Relaxed structures: Pnnm CuSe2(010) on Cmc21 Si2N2O(100)

3 cells of CuSe2(010) on 2 of Si2N2O(100), with [100] along [001]; the film is strained by −2.1% and −3.1% in the plane and +4.3% along its normal. The learned potential PET-MAD placed the film on the substrate, for up to three pairs of terminations. DFT then relaxed up to 6 Å on each side of the interface, with the rest of the substrate held and the rest of the film rigid, and the same atoms of each slab alone.

The interface (12 Cu, 40 N, 20 O, 24 Se and 40 Si atoms), relaxed in r2SCAN+rVV10:
136
Lattice="4.8488 0 0 0 10.9786 0 0 0 48" pbc="T T F"
O 0.34 1.614 6.829
O 0.34 7.104 6.829
Si 0.057 1.877 8.298
Si 0.057 7.366 8.298
N 3.216 2.065 8.87
N 0.759 3.452 8.895
Si 2.4 3.494 8.857
N 3.216 7.554 8.87
N 0.759 8.941 8.895
Si 2.4 8.983 8.857
N 3.203 4.841 9.388
N 3.203 10.331 9.388
N 0.746 0.736 9.486
N 0.746 6.225 9.486
Si 2.412 0.851 9.789
Si 0.031 4.72 9.797
Si 2.412 6.34 9.789
Si 0.031 10.209 9.797
O 2.706 1.145 11.361
O 0.224 4.321 11.362
O 2.706 6.635 11.361
O 0.224 9.81 11.362
Si 2.423 0.83 12.931
Si 4.848 4.659 12.931
Si 2.423 6.319 12.931
Si 4.848 10.149 12.931
N 0.749 0.682 13.293
N 3.174 4.807 13.293
N 0.749 6.172 13.293
N 3.174 10.296 13.293
N 3.174 2.062 13.87
N 0.749 3.427 13.87
N 3.174 7.551 13.87
N 0.749 8.916 13.87
Si 4.848 1.915 14.232
Si 2.423 3.575 14.232
Si 4.848 7.404 14.232
Si 2.423 9.064 14.232
O 0.255 1.574 15.8
O 2.679 3.915 15.8
O 0.255 7.064 15.8
O 2.679 9.405 15.8
Si 4.848 1.915 17.368
Si 2.423 3.575 17.368
Si 4.848 7.404 17.368
Si 2.423 9.064 17.368
N 3.174 2.062 17.73
N 0.749 3.427 17.73
N 3.174 7.551 17.73
N 0.749 8.916 17.73
N 0.749 0.682 18.307
N 3.174 4.807 18.307
N 0.749 6.172 18.307
N 3.174 10.296 18.307
Si 2.423 0.83 18.669
Si 4.848 4.659 18.669
Si 2.423 6.319 18.669
Si 4.848 10.149 18.669
O 2.679 1.171 20.237
O 0.255 4.319 20.237
O 2.679 6.66 20.237
O 0.255 9.808 20.237
Si 2.423 0.83 21.805
Si 4.848 4.659 21.805
Si 2.423 6.319 21.805
Si 4.848 10.149 21.805
N 0.749 0.682 22.167
N 3.174 4.807 22.167
N 0.749 6.172 22.167
N 3.174 10.296 22.167
N 3.174 2.062 22.744
N 0.749 3.427 22.744
N 3.174 7.551 22.744
N 0.749 8.916 22.744
Si 4.848 1.915 23.106
Si 2.423 3.575 23.106
Si 4.848 7.404 23.106
Si 2.423 9.064 23.106
O 0.321 7.021 24.637
O 0.267 1.615 24.688
O 2.622 3.887 24.704
O 2.678 9.442 24.655
Si 0.001 7.34 26.188
Si 2.429 8.992 26.192
Si 4.834 1.853 26.275
Si 2.418 3.514 26.282
N 3.167 7.462 26.443
N 3.156 1.988 26.6
N 0.755 8.848 26.567
N 0.751 3.352 26.747
N 0.771 6.116 27.107
N 0.743 0.584 27.164
N 3.163 4.753 27.238
N 3.164 10.194 27.167
Si 4.833 4.668 27.548
Si 4.825 10.065 27.498
Si 2.428 0.746 27.588
Si 2.445 6.337 27.555
O 2.735 6.832 29.013
O 2.691 0.998 29.122
Se 0.507 9.233 29.684
Se 0.511 5.005 29.932
Se 0.49 1.761 30.304
Cu 2.072 10.947 30.729
Cu 2.386 7.121 30.862
Cu 1.965 3.434 31.115
Se 3.584 9.192 31.257
Se 3.592 5.098 31.478
Se 3.627 1.769 31.81
Se 1.274 7.196 33.004
Se 1.226 10.868 33.241
Se 1.156 3.555 33.466
Cu 4.551 9.05 33.708
Cu 4.536 5.4 33.986
Cu 4.512 1.696 34.176
Se 3.092 7.259 34.517
Se 3.031 10.765 34.729
Se 3.023 3.607 34.859
Se 0.612 1.718 36.542
Se 0.612 5.378 36.542
Se 0.612 9.037 36.542
Cu 2.105 3.551 37.269
Cu 2.105 7.21 37.269
Cu 2.105 10.87 37.269
Se 3.606 1.72 37.957
Se 3.606 5.38 37.957
Se 3.606 9.039 37.957
Se 1.225 3.551 39.887
Se 1.225 7.211 39.887
Se 1.225 10.87 39.887
Cu 4.467 1.723 40.313
Cu 4.467 5.382 40.313
Cu 4.467 9.042 40.313
Se 3.124 3.553 41.252
Se 3.124 7.212 41.252
Se 3.124 10.872 41.252

The strained slab of Pnnm CuSe2(010) alone (12 Cu and 24 Se atoms), relaxed in r2SCAN+rVV10:
36
Lattice="4.8488 0 0 0 10.9786 0 0 0 25.6" pbc="T T F"
Se 0.7 1.729 7.167
Se 0.7 5.388 7.168
Se 0.7 9.048 7.169
Cu 2.044 3.558 8.104
Cu 2.045 7.218 8.104
Cu 2.044 10.878 8.104
Se 3.621 1.729 8.51
Se 3.622 5.388 8.511
Se 3.622 9.048 8.512
Se 1.169 3.557 10.459
Se 1.17 7.218 10.459
Se 1.17 10.877 10.459
Cu 4.524 1.728 11.184
Cu 4.522 5.388 11.176
Cu 4.523 9.047 11.178
Se 3.028 3.558 11.872
Se 3.029 7.217 11.872
Se 3.029 10.877 11.872
Se 0.605 1.726 13.69
Se 0.605 5.386 13.69
Se 0.605 9.045 13.69
Cu 2.099 3.558 14.416
Cu 2.099 7.218 14.416
Cu 2.099 10.877 14.416
Se 3.599 1.728 15.105
Se 3.599 5.388 15.105
Se 3.599 9.047 15.105
Se 1.218 3.559 17.035
Se 1.218 7.218 17.035
Se 1.218 10.878 17.035
Cu 4.46 1.73 17.461
Cu 4.46 5.39 17.461
Cu 4.46 9.05 17.461
Se 3.117 3.561 18.399
Se 3.117 7.22 18.399
Se 3.117 10.88 18.399
